Relaxed point defects in Sr12Al14O33 (I-4)

Each is one defect in a periodic cell, named by the atoms that it adds and removes. Nearby atoms may have rearranged, and its site needn't be the most stable one. Unless it was free, the lattice is the bulk crystal's, which may come from another functional.

One interstitial Mg atom (Al14MgO33Sr12, charge +2), loosely relaxed in r2SCAN:
60
Lattice="6.1724 -6.1724 6.1325 6.1724 6.1724 6.1325 -6.1724 -6.1724 6.1325" pbc="T T T"
O 2.455 -0.451 3.415
Sr -0.025 -0.128 3.359
O -0.807 -2.376 3.818
Al 3.05 -1.554 4.66
Al 0.234 -3.329 4.823
Sr 2.836 1.716 4.756
O 1.785 -2.585 5.311
O 5.064 2.488 5.264
O 3.729 -0.422 5.813
Al 6.13 -6.122 6.133
O -0.524 -3.841 6.359
O 2.27 -5.53 6.795
O -2.171 -7.01 7.073
O -4.74 -5.789 7.057
O 4.91 -6.747 7.248
Al 3.576 -0.008 7.516
O 2.551 1.462 7.509
Al -1.567 -3.167 7.617
Sr 1.735 -3.366 7.727
Sr 4.833 3.081 7.66
Al 3.264 -6.454 7.843
O 5.165 0.669 7.882
Al -3.234 -5.993 7.973
Sr 0.016 -0.006 8.034
O 2.632 -8.102 8.182
O 7.486 -0.719 8.191
O -2.69 -4.339 8.322
O 3.202 -1.458 8.476
O -0.402 -2.469 8.735
Al 6.27 0.13 9.141
O 3.464 -5.648 9.427
Mg 4.779 -2.411 9.354
O 6.33 -3.653 9.557
O 6.959 1.375 10.147
O -1.889 -8.81 10.156
O 5.32 -0.829 10.244
O 1.536 -3.645 10.318
Al -0.003 -2.745 10.44
Al -0.246 -9.393 10.554
Sr 3.131 -7.866 10.723
Al 2.935 -4.601 10.755
Sr 9.368 1.265 10.752
O 0.387 -1.124 11.031
O 4.162 -3.358 11.144
Sr 2.86 -1.018 11.062
Al 5.924 -3.814 11.283
O 0.804 -8.278 11.361
O -0.563 -10.775 11.594
Sr 0.044 -5.965 11.8
O 6.185 -5.434 11.797
O 2.54 -5.678 12.067
Sr 6.223 -0.224 12.358
O 6.753 -2.791 12.472
O 3.556 -8.051 13.163
Sr 1.312 -9.353 13.552
Al 2.875 -6.466 13.628
Al 7.719 -3.263 13.898
Sr 4.337 -3.143 13.867
O 3.913 -5.475 14.598
O 6.514 -3.722 15.086

One interstitial Mg atom (Al14MgO33Sr12), loosely relaxed in r2SCAN:
60
Lattice="6.1724 -6.1724 6.1325 6.1724 6.1724 6.1325 -6.1724 -6.1724 6.1325" pbc="T T T"
O 2.556 -0.494 3.333
Sr 0.016 -0.077 3.396
O -0.741 -2.387 3.685
Al 3.096 -1.555 4.638
Sr 2.944 1.697 4.633
Al 0.238 -3.338 4.746
O 1.836 -2.66 5.137
O 3.581 -0.421 5.871
Al 6.151 6.146 6.134
O -0.533 -3.682 6.308
O -2.245 -6.966 6.924
O 2.196 -5.409 6.898
O 2.717 1.899 7.145
O 4.852 -6.655 7.221
O -4.843 -5.677 7.152
Sr 7.547 -3.143 7.527
Al 3.338 0.261 7.496
Sr 4.895 3.166 7.478
Al -1.523 -3.093 7.636
Sr 1.895 -3.045 7.667
Al 3.254 -6.327 7.902
Al -3.257 -5.967 7.882
O 4.99 0.725 7.969
O 7.398 -0.638 8.104
O 2.617 -7.955 8.244
O -2.625 -4.342 8.233
O 2.296 -0.654 8.528
O -0.404 -2.481 8.841
Al 6.139 0.076 9.121
Mg 5.077 -2.742 9.222
O 3.612 -5.765 9.542
O 6.761 -3.738 9.841
O -1.751 -8.767 10.236
O 1.761 -3.574 10.168
O 5.298 -1.02 10.167
O 6.856 1.258 10.213
Al -0.148 -9.527 10.517
Al 0.137 -2.929 10.469
Sr 3.221 -7.928 10.745
Al 3.017 -4.642 10.748
Sr 2.912 -1.229 10.827
Sr 9.345 1.312 10.825
O -0.486 -11.143 11.123
O 4.289 -3.505 11.24
O -0.911 -4.006 11.325
O 0.946 -8.523 11.399
Al 6.047 -3.854 11.449
O 0.452 -1.483 11.422
Sr -0.067 -6.296 11.987
O 2.437 -5.703 12.018
O 6.251 -5.478 11.992
Sr 6.17 -0.135 12.304
O 6.637 -2.614 12.559
O 3.59 -7.941 13.269
Al 2.819 -6.362 13.618
Al 7.747 -3.079 13.845
Sr 4.359 -3.029 13.882
Sr 6.125 -6.127 14.389
O 3.752 -5.302 14.609
O 6.592 -3.673 15.013

One interstitial Mg atom (Al14MgO33Sr12, charge +1, atomic moments summing to 0.3 μB), loosely relaxed in r2SCAN:
60
Lattice="6.1724 -6.1724 6.1325 6.1724 6.1724 6.1325 -6.1724 -6.1724 6.1325" pbc="T T T"
O 2.565 -0.482 3.337
Sr 0.033 -0.136 3.407
O -0.774 -2.413 3.693
Al 3.094 -1.554 4.632
Sr 2.963 1.702 4.625
Al 0.23 -3.344 4.748
O 1.825 -2.651 5.127
O 3.611 -0.449 5.879
O -0.515 -3.693 6.323
O -2.222 -6.966 6.932
O 2.23 -5.389 6.881
O -4.827 -5.685 7.141
O 2.709 1.886 7.146
O 4.866 -6.646 7.243
Sr 7.575 -3.154 7.532
Al 3.344 0.258 7.488
Sr 4.894 3.169 7.475
Al -1.527 -3.096 7.63
Sr 1.824 -3.064 7.641
Al 3.258 -6.325 7.896
Al -3.244 -5.968 7.883
O 5 0.723 7.939
O 7.386 -0.653 8.096
O 2.607 -7.945 8.234
O -2.628 -4.338 8.236
O 2.344 -0.71 8.515
O -0.404 -2.474 8.827
Al 6.14 0.094 9.106
Mg 5.088 -2.74 9.399
O 3.624 -5.709 9.515
O 6.721 -3.776 9.836
O 5.265 -0.989 10.142
O -1.761 -8.775 10.236
O 1.777 -3.532 10.165
O 6.853 1.258 10.207
Al -0.152 -9.513 10.521
Al 0.134 -2.914 10.458
Sr 3.197 -7.91 10.738
Al 3.008 -4.628 10.747
Sr 9.33 1.311 10.786
Sr 2.879 -1.169 10.867
O -0.508 -11.099 11.183
O 4.31 -3.499 11.201
O -0.909 -3.991 11.316
O 0.914 -8.504 11.429
O 0.431 -1.453 11.388
Al 6.057 -3.916 11.479
Sr -0.043 -6.243 11.946
O 2.448 -5.692 12.013
O 6.239 -5.536 12.001
Sr 6.192 -0.14 12.301
Al 12.322 -0.019 12.274
O 6.638 -2.645 12.551
O 3.572 -7.959 13.253
Al 2.817 -6.376 13.611
Al 7.748 -3.085 13.849
Sr 4.358 -3.036 13.893
Sr 6.135 -6.127 14.399
O 3.761 -5.322 14.598
O 6.604 -3.677 15.028
